Relaxed structures from a DFT study of the C vacancy at the C core of the Lomer edge dislocation in SiC (F-43m)

They can include metastable forms and reference structures, such as a clean host or a free molecule. Learned potentials proposed many of the starting structures, and made any amorphous part.

The defect in the dipole's cell (C279Si280, charge +1, net moment 1 μB), relaxed in r2SCAN:
559
Lattice="15.3561 -15.482 -1.5404 15.3562 15.482 1.5401 0 0 12.3218" pbc="T T T"
Si 15.317 -13.82 0.001
C 13.918 -12.653 0.001
C 16.97 -12.724 0.001
Si 15.75 -9.394 0.002
Si 18.829 -9.44 0.001
Si 12.741 -9.318 0.001
Si 9.728 -9.214 0.003
C 14.28 -8.26 0.002
C 17.317 -8.298 0.002
C 20.433 -8.35 0.001
C 8.184 -8.205 0.002
C 11.269 -8.212 0.002
Si 6.651 -5.163 0.001
Si 9.727 -5.164 0.001
Si 12.738 -5.07 0.002
Si 15.741 -4.972 0.009
Si 18.828 -4.939 0.005
Si 21.98 -4.885 0
Si 25.14 -4.897 -0.006
C 8.189 -4.179 0.001
C 5.181 -4.061 0.001
C 11.198 -4.06 0.001
C 14.168 -3.899 0.003
C 17.231 -3.83 0.016
C 20.347 -3.783 0.004
C 26.759 -3.797 -0.001
C 23.573 -3.721 -0.012
Si 7.037 -1.041 0.001
Si 9.336 -1.041 0.001
Si 4.179 -0.678 0.001
Si 12.192 -0.676 0.001
Si 1.129 -0.584 0.001
Si 15.24 -0.576 0
Si 18.341 -0.508 -0.005
Si 28.74 -0.518 0.001
Si 21.591 -0.394 0.006
Si 25.55 -0.372 0.001
C 15.073 -14.907 1.541
Si 14.076 -11.564 1.541
Si 17.125 -11.631 1.541
C 18.761 -10.558 1.541
C 15.666 -10.487 1.541
C 12.678 -10.375 1.541
Si 8.188 -7.187 1.541
Si 11.274 -7.188 1.541
Si 14.292 -7.19 1.542
Si 17.33 -7.187 1.542
Si 20.439 -7.202 1.542
Si 23.55 -7.211 1.541
C 6.642 -6.18 1.541
C 9.734 -6.18 1.541
C 12.78 -6.117 1.542
C 15.795 -6.071 1.544
C 18.874 -6.066 1.543
C 21.996 -6.035 1.541
Si 8.189 -3.176 1.541
Si 5.253 -3.018 1.541
Si 11.126 -3.017 1.541
Si 14.045 -2.815 1.542
Si 20.294 -2.659 1.546
Si 26.851 -2.675 1.54
Si 23.604 -2.582 1.52
C 6.773 -2.05 1.541
C 9.605 -2.049 1.541
C 3.933 -1.76 1.541
C 12.447 -1.756 1.542
C 15.47 -1.654 1.545
C 21.876 -1.555 1.503
C 28.539 -1.615 1.541
C 25.336 -1.493 1.539
Si 6.233 1.435 1.541
Si 10.129 1.435 1.541
Si 3.049 1.598 1.541
Si 13.304 1.603 1.54
Si 16.361 1.686 1.532
Si 19.308 1.821 1.479
Si 27.654 1.756 1.541
Si 24.838 2.081 1.54
C 8.186 2.408 1.541
C 4.78 2.656 1.541
C 11.584 2.657 1.541
C 14.734 2.771 1.539
C 17.751 2.871 1.53
C 26.387 3.046 1.54
C 23.521 3.296 1.547
Si 6.622 5.945 1.541
Si 9.751 5.945 1.541
Si 12.897 6.042 1.54
Si 15.973 6.096 1.538
Si 18.991 6.165 1.541
Si 21.999 6.267 1.545
C 8.188 7.11 1.541
C 11.299 7.127 1.54
C 14.413 7.18 1.54
C 17.453 7.215 1.541
C 20.46 7.269 1.542
Si 18.999 10.409 1.541
Si 12.919 10.53 1.54
Si 16.004 10.492 1.541
C 14.522 11.619 1.541
C 17.571 11.573 1.541
Si 17.115 -2.717 1.562
C 18.601 -1.535 1.566
Si 22.25 2.034 1.551
C 20.674 2.983 1.583
Si 15.317 -13.82 3.082
C 13.918 -12.653 3.081
C 16.97 -12.724 3.082
Si 15.751 -9.394 3.081
Si 18.83 -9.441 3.081
Si 12.741 -9.319 3.081
Si 9.728 -9.215 3.08
C 20.434 -8.35 3.081
C 14.28 -8.261 3.081
C 17.317 -8.299 3.081
C 8.184 -8.205 3.08
C 11.269 -8.212 3.081
Si 6.652 -5.163 3.082
Si 9.727 -5.164 3.082
Si 12.739 -5.07 3.081
Si 15.741 -4.975 3.081
Si 18.832 -4.938 3.081
Si 21.986 -4.884 3.081
Si 25.141 -4.895 3.081
C 8.19 -4.179 3.082
C 5.181 -4.061 3.082
C 11.199 -4.06 3.081
C 14.17 -3.9 3.081
C 17.231 -3.836 3.081
C 20.358 -3.78 3.081
C 26.762 -3.797 3.081
C 23.575 -3.71 3.081
Si 7.038 -1.041 3.082
Si 9.336 -1.041 3.082
Si 4.18 -0.678 3.082
Si 12.19 -0.676 3.082
Si 1.132 -0.584 3.082
Si 15.235 -0.57 3.081
Si 21.804 -0.56 3.081
Si 28.746 -0.518 3.081
Si 25.568 -0.377 3.081
Si 18.363 -0.346 3.081
C 5.898 0.376 3.082
C 10.472 0.378 3.082
C 2.802 0.514 3.082
C 13.564 0.523 3.082
C 16.624 0.622 3.081
C 27.339 0.668 3.081
C 22.756 1.018 3.081
C 24.405 1.065 3.081
Si 8.184 3.577 3.082
Si 4.907 3.761 3.082
Si 11.457 3.763 3.082
Si 14.584 3.862 3.082
Si 17.623 3.953 3.081
Si 20.595 4.093 3.081
Si 26.48 4.097 3.081
Si 23.536 4.271 3.081
C 6.596 4.784 3.082
C 9.774 4.784 3.081
C 12.96 4.926 3.081
C 16.045 5.005 3.082
C 19.045 5.103 3.082
C 22.003 5.252 3.081
C 25.066 5.257 3.081
Si 11.301 8.274 3.081
Si 14.406 8.291 3.081
Si 17.445 8.287 3.081
Si 20.46 8.294 3.081
C 9.753 9.438 3.08
C 12.868 9.405 3.081
C 15.946 9.398 3.081
C 18.955 9.361 3.081
Si 14.645 12.721 3.081
Si 17.695 12.659 3.081
C 16.272 13.81 3.082
C 15.07 -14.907 4.622
Si 14.077 -11.564 4.622
Si 17.125 -11.631 4.622
C 18.761 -10.558 4.622
C 15.667 -10.487 4.622
C 12.679 -10.374 4.622
Si 8.188 -7.189 4.62
Si 11.274 -7.189 4.621
Si 14.293 -7.19 4.621
Si 17.33 -7.187 4.62
Si 20.44 -7.202 4.621
Si 23.55 -7.211 4.622
C 6.643 -6.181 4.621
C 9.734 -6.181 4.621
C 12.78 -6.117 4.621
C 15.795 -6.071 4.619
C 18.874 -6.066 4.62
C 21.996 -6.035 4.622
Si 8.189 -3.176 4.622
Si 5.253 -3.018 4.622
Si 11.126 -3.018 4.622
Si 14.045 -2.815 4.621
Si 17.115 -2.717 4.6
Si 20.294 -2.659 4.617
Si 26.851 -2.675 4.623
Si 23.604 -2.582 4.642
C 6.773 -2.05 4.622
C 9.605 -2.05 4.622
C 3.933 -1.76 4.622
C 12.447 -1.756 4.622
C 15.469 -1.655 4.618
C 28.539 -1.615 4.622
C 18.601 -1.534 4.596
C 25.336 -1.492 4.624
Si 6.233 1.434 4.622
Si 10.129 1.435 4.622
Si 3.049 1.598 4.622
Si 13.304 1.603 4.623
Si 16.361 1.686 4.631
Si 27.654 1.756 4.622
Si 22.25 2.034 4.612
Si 24.838 2.081 4.623
C 8.186 2.408 4.622
C 4.78 2.656 4.622
C 11.584 2.657 4.622
C 14.734 2.771 4.624
C 17.751 2.871 4.633
C 20.674 2.984 4.58
C 26.387 3.046 4.623
C 23.521 3.296 4.616
Si 6.623 5.945 4.622
Si 9.752 5.945 4.622
Si 12.897 6.042 4.623
Si 15.973 6.096 4.625
Si 18.991 6.165 4.622
Si 21.999 6.267 4.618
C 8.189 7.11 4.622
C 11.3 7.127 4.622
C 14.413 7.18 4.623
C 17.453 7.215 4.622
C 20.46 7.269 4.621
Si 19 10.409 4.622
Si 12.921 10.53 4.622
Si 16.005 10.492 4.622
C 14.524 11.619 4.622
C 17.571 11.573 4.622
C 21.876 -1.555 4.66
Si 19.308 1.822 4.685
C 17.231 -3.83 6.146
C 19.748 0.672 6.136
Si 15.317 -13.821 6.162
C 13.919 -12.653 6.162
C 16.97 -12.724 6.162
Si 15.751 -9.394 6.161
Si 18.829 -9.44 6.162
Si 12.741 -9.318 6.162
Si 9.729 -9.216 6.159
C 14.28 -8.26 6.161
C 17.317 -8.298 6.161
C 20.434 -8.35 6.161
C 8.184 -8.208 6.158
C 11.269 -8.212 6.16
Si 6.652 -5.165 6.162
Si 9.726 -5.166 6.162
Si 12.737 -5.071 6.161
Si 15.741 -4.972 6.154
Si 18.828 -4.939 6.158
Si 21.98 -4.885 6.163
Si 25.14 -4.897 6.169
C 8.189 -4.18 6.162
C 5.181 -4.062 6.162
C 11.198 -4.061 6.162
C 14.168 -3.9 6.16
C 20.347 -3.783 6.158
C 26.759 -3.797 6.163
C 23.573 -3.721 6.175
Si 7.038 -1.041 6.162
Si 9.336 -1.041 6.162
Si 4.179 -0.678 6.162
Si 12.192 -0.676 6.162
Si 1.129 -0.584 6.162
Si 15.24 -0.576 6.163
Si 18.341 -0.508 6.168
Si 28.74 -0.518 6.162
Si 21.591 -0.394 6.157
Si 25.55 -0.372 6.162
C 5.898 0.376 6.162
C 10.474 0.378 6.162
C 2.801 0.514 6.162
C 13.569 0.519 6.161
C 16.653 0.59 6.16
C 27.331 0.669 6.162
C 22.731 1.053 6.164
C 24.367 1.06 6.16
Si 8.185 3.577 6.162
Si 4.907 3.762 6.162
Si 11.459 3.763 6.163
Si 14.59 3.86 6.167
Si 17.629 3.945 6.182
Si 20.598 4.08 6.157
Si 26.482 4.097 6.162
Si 23.541 4.27 6.156
C 6.596 4.784 6.162
C 9.776 4.783 6.162
C 12.963 4.925 6.164
C 16.05 5.004 6.167
C 19.051 5.098 6.157
C 22.004 5.246 6.15
C 25.068 5.258 6.158
Si 11.302 8.274 6.163
Si 14.407 8.291 6.163
Si 17.446 8.286 6.163
Si 20.461 8.293 6.162
C 9.754 9.438 6.164
C 12.869 9.405 6.163
C 15.947 9.397 6.162
C 18.956 9.36 6.162
Si 14.645 12.721 6.162
Si 17.696 12.659 6.162
C 16.273 13.81 6.162
C 15.069 -14.907 7.702
Si 14.078 -11.564 7.702
Si 17.125 -11.63 7.702
C 18.761 -10.558 7.702
C 15.667 -10.486 7.702
C 12.681 -10.374 7.702
Si 8.185 -7.194 7.702
Si 11.273 -7.191 7.702
Si 14.292 -7.189 7.7
Si 17.328 -7.186 7.7
Si 20.437 -7.202 7.702
Si 23.548 -7.211 7.703
C 6.643 -6.183 7.702
C 9.732 -6.184 7.702
C 12.778 -6.118 7.701
C 15.794 -6.068 7.697
C 18.87 -6.066 7.699
C 21.992 -6.036 7.703
Si 8.188 -3.176 7.702
Si 5.252 -3.018 7.702
Si 11.123 -3.018 7.702
Si 14.038 -2.818 7.702
Si 17.095 -2.75 7.7
Si 20.259 -2.667 7.702
Si 26.842 -2.672 7.702
Si 23.565 -2.551 7.703
C 6.772 -2.05 7.702
C 9.604 -2.05 7.702
C 3.932 -1.76 7.702
C 12.443 -1.757 7.702
C 15.462 -1.663 7.701
C 18.559 -1.603 7.701
C 28.533 -1.614 7.702
C 21.774 -1.487 7.704
C 25.324 -1.486 7.702
Si 6.234 1.434 7.702
Si 10.134 1.435 7.702
Si 3.049 1.598 7.702
Si 13.318 1.6 7.703
Si 16.403 1.669 7.705
Si 19.426 1.77 7.706
Si 27.654 1.756 7.702
Si 22.257 2.074 7.703
Si 24.837 2.079 7.702
C 8.187 2.409 7.702
C 4.78 2.656 7.702
C 11.591 2.656 7.702
C 14.755 2.761 7.702
C 17.805 2.835 7.702
C 20.701 3.038 7.698
C 26.388 3.044 7.702
C 23.542 3.312 7.701
Si 6.623 5.945 7.702
Si 9.753 5.944 7.703
Si 12.9 6.041 7.704
Si 15.976 6.094 7.707
Si 18.995 6.161 7.702
Si 21.999 6.261 7.698
C 8.189 7.11 7.703
C 11.301 7.127 7.704
C 14.415 7.18 7.704
C 17.457 7.213 7.702
C 20.463 7.267 7.7
Si 19 10.408 7.702
Si 12.919 10.531 7.703
Si 16.005 10.492 7.703
C 14.523 11.619 7.703
C 17.571 11.573 7.702
Si 15.317 -13.82 9.242
C 13.919 -12.653 9.242
C 16.97 -12.724 9.242
Si 15.751 -9.393 9.242
Si 18.828 -9.439 9.242
Si 12.742 -9.317 9.242
Si 9.729 -9.216 9.245
C 14.282 -8.257 9.242
C 17.316 -8.297 9.242
C 20.432 -8.349 9.242
C 8.184 -8.208 9.246
C 11.27 -8.212 9.244
Si 6.651 -5.165 9.242
Si 9.725 -5.166 9.242
Si 12.735 -5.072 9.242
Si 15.733 -4.981 9.242
Si 18.822 -4.944 9.242
Si 21.971 -4.882 9.242
Si 25.132 -4.889 9.242
C 8.188 -4.18 9.242
C 5.181 -4.062 9.242
C 11.196 -4.061 9.242
C 14.164 -3.902 9.242
C 17.217 -3.85 9.242
C 20.341 -3.788 9.242
C 26.754 -3.795 9.242
C 23.552 -3.7 9.242
Si 7.037 -1.04 9.242
Si 9.336 -1.041 9.242
Si 4.178 -0.678 9.242
Si 12.193 -0.676 9.242
Si 1.129 -0.584 9.243
Si 15.242 -0.578 9.242
Si 18.346 -0.512 9.242
Si 28.738 -0.518 9.242
Si 21.557 -0.373 9.242
Si 25.545 -0.37 9.242
C 5.897 0.376 9.242
C 10.475 0.377 9.242
C 2.8 0.514 9.242
C 13.572 0.517 9.242
C 16.659 0.582 9.242
C 19.756 0.672 9.242
C 27.33 0.67 9.242
C 22.727 1.06 9.242
C 24.365 1.062 9.242
Si 8.186 3.577 9.242
Si 4.907 3.762 9.242
Si 11.463 3.761 9.242
Si 14.6 3.854 9.242
Si 17.649 3.926 9.242
Si 20.609 4.096 9.242
Si 26.483 4.097 9.242
Si 23.546 4.279 9.242
C 6.596 4.784 9.242
C 9.778 4.782 9.242
C 12.969 4.921 9.242
C 16.062 4.995 9.242
C 19.055 5.102 9.242
C 22.013 5.258 9.242
C 25.074 5.262 9.242
Si 11.301 8.273 9.245
Si 14.407 8.292 9.243
Si 17.448 8.285 9.242
Si 20.462 8.29 9.242
C 9.752 9.436 9.246
C 12.868 9.406 9.243
C 15.947 9.397 9.243
C 18.958 9.359 9.242
Si 14.641 12.722 9.242
Si 17.694 12.659 9.242
C 16.27 13.81 9.242
C 15.07 -14.907 10.783
Si 14.077 -11.563 10.782
Si 17.125 -11.63 10.782
C 18.761 -10.558 10.783
C 15.667 -10.486 10.783
C 12.68 -10.373 10.782
Si 8.187 -7.189 10.784
Si 11.273 -7.189 10.784
Si 14.292 -7.189 10.785
Si 17.328 -7.186 10.784
Si 20.437 -7.202 10.783
Si 23.548 -7.211 10.781
C 6.642 -6.181 10.783
C 9.734 -6.181 10.783
C 12.779 -6.117 10.784
C 15.795 -6.068 10.787
C 18.87 -6.066 10.785
C 21.992 -6.036 10.782
Si 8.188 -3.176 10.782
Si 5.252 -3.018 10.782
Si 11.123 -3.018 10.782
Si 14.038 -2.818 10.783
Si 17.095 -2.75 10.784
Si 20.259 -2.668 10.783
Si 26.842 -2.672 10.782
Si 23.565 -2.551 10.781
C 6.772 -2.05 10.782
C 9.604 -2.05 10.782
C 3.932 -1.76 10.783
C 12.444 -1.757 10.783
C 15.462 -1.663 10.784
C 18.559 -1.603 10.784
C 28.533 -1.614 10.782
C 21.774 -1.487 10.781
C 25.324 -1.486 10.782
Si 6.233 1.435 10.783
Si 10.134 1.435 10.782
Si 3.049 1.598 10.783
Si 13.318 1.6 10.782
Si 16.403 1.669 10.78
Si 19.426 1.77 10.779
Si 27.654 1.756 10.782
Si 22.257 2.074 10.782
Si 24.837 2.079 10.783
C 8.187 2.409 10.783
C 4.78 2.656 10.783
C 11.591 2.656 10.783
C 14.755 2.761 10.782
C 17.805 2.835 10.782
C 20.701 3.038 10.787
C 26.388 3.044 10.783
C 23.542 3.312 10.784
Si 6.622 5.945 10.783
Si 9.752 5.944 10.782
Si 12.9 6.04 10.781
Si 15.976 6.094 10.778
Si 18.995 6.161 10.783
Si 21.999 6.261 10.787
C 8.188 7.109 10.783
C 11.302 7.124 10.782
C 14.415 7.18 10.781
C 17.456 7.213 10.783
C 20.463 7.267 10.785
Si 19 10.408 10.782
Si 12.916 10.532 10.783
Si 16.004 10.492 10.782
C 14.521 11.62 10.783
C 17.57 11.573 10.782
C 5.898 0.376 12.323
C 10.474 0.377 12.323
C 2.8 0.514 12.323
C 13.569 0.519 12.323
C 16.653 0.59 12.325
C 19.748 0.672 12.348
C 27.331 0.669 12.323
C 22.731 1.053 12.32
C 24.367 1.06 12.324
Si 8.185 3.577 12.323
Si 4.907 3.762 12.323
Si 11.459 3.762 12.322
Si 14.59 3.86 12.318
Si 17.629 3.945 12.303
Si 20.598 4.08 12.328
Si 26.482 4.098 12.322
Si 23.541 4.27 12.329
C 6.596 4.784 12.323
C 9.776 4.783 12.322
C 12.963 4.924 12.321
C 16.05 5.004 12.317
C 19.051 5.098 12.328
C 22.004 5.246 12.335
C 25.069 5.258 12.327
Si 11.301 8.273 12.32
Si 14.406 8.291 12.321
Si 17.446 8.286 12.322
Si 20.461 8.293 12.323
C 9.752 9.436 12.319
C 12.867 9.405 12.322
C 15.946 9.397 12.322
C 18.956 9.36 12.323
Si 14.641 12.722 12.323
Si 17.694 12.659 12.323
C 16.27 13.81 12.323
